Relaxed crystal structures

Sc2C3 (I-43d), relaxed in r2SCAN:
{"group": "I-43d", "cell": {"a": 7.683}, "sites": [["Sc", "16c", 0.0495, 0.0495, 0.0495], ["C", "24d", 0.2887, 0, 0.25]]}

Th2C3 (I-43d), relaxed in PBEsol:
{"group": "I-43d", "cell": {"a": 8.468}, "sites": [["Th", "16c", 0.0484, 0.0484, 0.0484], ["C", "24d", 0.2917, 0, 0.25]]}

Ca2C3 (I-43d), relaxed in r2SCAN:
{"group": "I-43d", "cell": {"a": 8.456}, "sites": [["Ca", "16c", 0.0567, 0.0567, 0.0567], ["C", "24d", 0.2992, 0, 0.25]]}

Sr2C3 (I-43d), relaxed in r2SCAN:
{"group": "I-43d", "cell": {"a": 8.99}, "sites": [["Sr", "16c", 0.0572, 0.0572, 0.0572], ["C", "24d", 0.3038, 0, 0.25]]}

Ba2C3 (I-43d), relaxed in r2SCAN:
{"group": "I-43d", "cell": {"a": 9.555}, "sites": [["Ba", "16c", 0.0586, 0.0586, 0.0586], ["C", "24d", 0.3082, 0, 0.25]]}

Sr2C3 (I-43d), relaxed in PBEsol:
{"group": "I-43d", "cell": {"a": 8.877}, "sites": [["Sr", "16c", 0.057, 0.057, 0.057], ["C", "24d", 0.3025, 0, 0.25]]}
